Relaxed point defects in Cu4CdP10 (R3m)

Each is one defect in a periodic cell, named by the atoms that it adds and removes. Nearby atoms may have rearranged, and its site needn't be the most stable one. Unless it was free, the lattice is the bulk crystal's, which may come from another functional.

One Cu vacancy (Cd4Cu15P40), relaxed in r2SCAN:
59
Lattice="0 8.5169 5.932 7.3759 -4.2585 5.932 7.3759 4.2585 -5.932" pbc="T T T"
Cu 8.982 3.317 -2.23
Cu 5.787 3.379 -2.113
Cu 7.357 6.101 -2.132
P 5.786 9.435 -0.275
P 2.038 3.082 -0.065
P 9.314 3.129 -0.053
Cu 7.369 0.004 -0.001
Cu 14.745 0 0.004
P 11.077 0.146 -0.019
P 12.819 3.149 0.033
Cu 11.058 6.391 0.017
P 3.718 0.008 0.088
P 5.54 3.164 0.088
P 7.394 6.413 0.075
P 9.207 9.553 0.075
P 1.903 1.048 0.729
P 9.251 1.087 0.718
P 3.732 4.216 0.729
P 11.044 4.215 0.743
P 5.59 7.48 0.699
P 7.381 10.582 0.699
P 5.503 1.081 0.766
P 12.88 1.094 0.767
P 9.184 7.473 0.755
Cd 7.51 4.223 1.493
P 1.876 1.123 2.914
P 9.235 1.117 2.907
P 3.653 4.202 2.914
P 10.984 4.224 2.92
P 5.547 7.528 2.891
P 9.127 7.506 2.945
P 7.318 10.596 2.891
P 5.451 1.112 2.954
P 12.809 1.134 2.954
Cu 8.981 -0.927 3.719
P 3.66 2.145 3.678
P 11.006 2.17 3.662
Cu 9.311 5.421 3.699
Cu 5.307 5.467 3.702
Cu 11.025 8.39 3.699
P 7.331 8.543 3.662
Cu 5.693 -0.944 3.753
Cu 7.352 1.93 3.753
Cu 2.083 5.483 3.8
Cu 3.655 8.203 3.819
Cu 11.061 2.135 5.935
P 9.1 5.239 5.913
P 5.635 5.273 5.878
P 7.371 2.229 5.965
P 5.56 3.233 6.675
P 9.18 3.203 6.699
P 7.372 6.349 6.65
Cd 11.212 6.302 6.759
Cd 7.472 -0.056 7.074
Cd 3.785 6.289 7.425
P 7.338 6.349 8.839
P 9.11 3.244 8.886
P 5.522 3.281 8.852
P 7.312 4.288 9.594
